Relaxed crystal structures

Sr2Gd2O5 (P4/mmm), relaxed in r2SCAN:
{"group": "P4/mmm", "cell": {"a": 4.378, "c": 8.197}, "sites": [["Sr", "1a", 0, 0, 0], ["Sr", "1b", 0, 0, 0.5], ["Gd", "2h", 0.5, 0.5, 0.2614], ["O", "1c", 0.5, 0.5, 0], ["O", "4i", 0, 0.5, 0.3072]]}

Sr2Gd2O5 (Cmcm), relaxed in r2SCAN:
{"group": "Cmcm", "cell": {"a": 3.413, "b": 11.699, "c": 14.381}, "sites": [["Sr", "4a", 0, 0, 0], ["Sr", "4c", 0, 0.5128, 0.25], ["Gd", "8f", 0, 0.2631, 0.1149], ["O", "4c", 0, 0.1659, 0.25], ["O", "8f", 0, 0.3487, 0.5471], ["O", "8f", 0, 0.1083, 0.6443]]}

Sr2Gd2O5 (Pbam), relaxed in r2SCAN:
{"group": "Pbam", "cell": {"a": 11.553, "b": 14.502, "c": 3.436}, "sites": [["Sr", "2a", 0, 0, 0], ["Sr", "2d", 0, 0.5, 0.5], ["Sr", "4g", 0.2529, 0.3749, 0], ["Gd", "4g", 0.9826, 0.2798, 0], ["Gd", "4h", 0.2311, 0.1225, 0.5], ["O", "4h", 0.8436, 0.0212, 0.5], ["O", "4g", 0.3682, 0.0787, 0], ["O", "4h", 0.3544, 0.2578, 0.5], ["O", "4g", 0.1071, 0.1573, 0], ["O", "4h", 0.0896, 0.3479, 0.5]]}

Sr2Gd2O5 (C2/m), relaxed in r2SCAN:
{"group": "C2/m", "cell": {"a": 12.368, "b": 3.518, "c": 8.631, "beta": 123.79}, "sites": [["Sr", "4i", 0.5857, 0, 0.8662], ["Gd", "4i", 0.2179, 0, 0.303], ["O", "2a", 0, 0, 0], ["O", "4i", 0.7873, 0, 0.1935], ["O", "4i", 0.6401, 0, 0.3842]]}

Sr2Gd2O5 (P-3m1), relaxed in r2SCAN:
{"group": "P-3m1", "cell": {"a": 3.696, "c": 71.182}, "sites": [["O", "1a", 0, 0, 0], ["Sr", "2d", "1/3", "2/3", 0.0207], ["O", "2d", "1/3", "2/3", 0.9585], ["Sr", "2c", 0, 0, 0.0622], ["O", "2d", "1/3", "2/3", 0.083], ["Sr", "2d", "1/3", "2/3", 0.8963], ["O", "2c", 0, 0, 0.1245], ["Sr", "2d", "1/3", "2/3", 0.1452], ["O", "2d", "1/3", "2/3", 0.834], ["Sr", "2c", 0, 0, 0.1867], ["O", "2d", "1/3", "2/3", 0.2075], ["Sr", "2d", "1/3", "2/3", 0.7718], ["O", "2c", 0, 0, 0.2486], ["Gd", "2d", "1/3", "2/3", 0.2697], ["O", "2d", "1/3", "2/3", 0.7213], ["O", "2d", "1/3", "2/3", 0.3029], ["Gd", "2d", "1/3", "2/3", 0.6881], ["O", "2c", 0, 0, 0.3326], ["Gd", "2d", "1/3", "2/3", 0.3534], ["O", "2d", "1/3", "2/3", 0.6376], ["O", "2d", "1/3", "2/3", 0.3866], ["Gd", "2d", "1/3", "2/3", 0.6044], ["O", "2c", 0, 0, 0.4163], ["Gd", "2d", "1/3", "2/3", 0.4371], ["O", "2d", "1/3", "2/3", 0.5539], ["O", "2d", "1/3", "2/3", 0.4703], ["Gd", "2d", "1/3", "2/3", 0.5207], ["O", "1b", 0, 0, 0.5]]}

Sr2Lu2O5 (R-3m), no spin, relaxed in r2SCAN:
{"group": "R-3m", "cell": {"a": 3.595, "c": 35.161}, "sites": [["Sr", "6c", 0, 0, 0.2905], ["Lu", "6c", 0, 0, 0.1261], ["O", "3a", 0, 0, 0], ["O", "6c", 0, 0, 0.4181], ["O", "6c", 0, 0, 0.1906]]}

Sr2Lu2O5 (Pbam), no spin, relaxed in r2SCAN:
{"group": "Pbam", "cell": {"a": 11.259, "b": 14.274, "c": 3.339}, "sites": [["Sr", "2a", 0, 0, 0], ["Sr", "2d", 0, 0.5, 0.5], ["Sr", "4g", 0.2526, 0.373, 0], ["Lu", "4g", 0.9824, 0.2804, 0], ["Lu", "4h", 0.2324, 0.1251, 0.5], ["O", "4h", 0.8387, 0.0161, 0.5], ["O", "4g", 0.3666, 0.0843, 0], ["O", "4h", 0.3574, 0.2589, 0.5], ["O", "4g", 0.1112, 0.1627, 0], ["O", "4h", 0.0865, 0.3458, 0.5]]}

Sr2Gd2O5 (R3m), relaxed in r2SCAN:
{"group": "R3m", "cell": {"a": 3.748, "c": 35.84}, "sites": [["Sr", "3a", 0, 0, 0.2919], ["Sr", "3a", 0, 0, 0.1296], ["Gd", "3a", 0, 0, 0.7097], ["Gd", "3a", 0, 0, 0.8789], ["O", "3a", 0, 0, 0.0102], ["O", "3a", 0, 0, 0.4036], ["O", "3a", 0, 0, 0.5959], ["O", "3a", 0, 0, 0.8168], ["O", "3a", 0, 0, 0.2037]]}
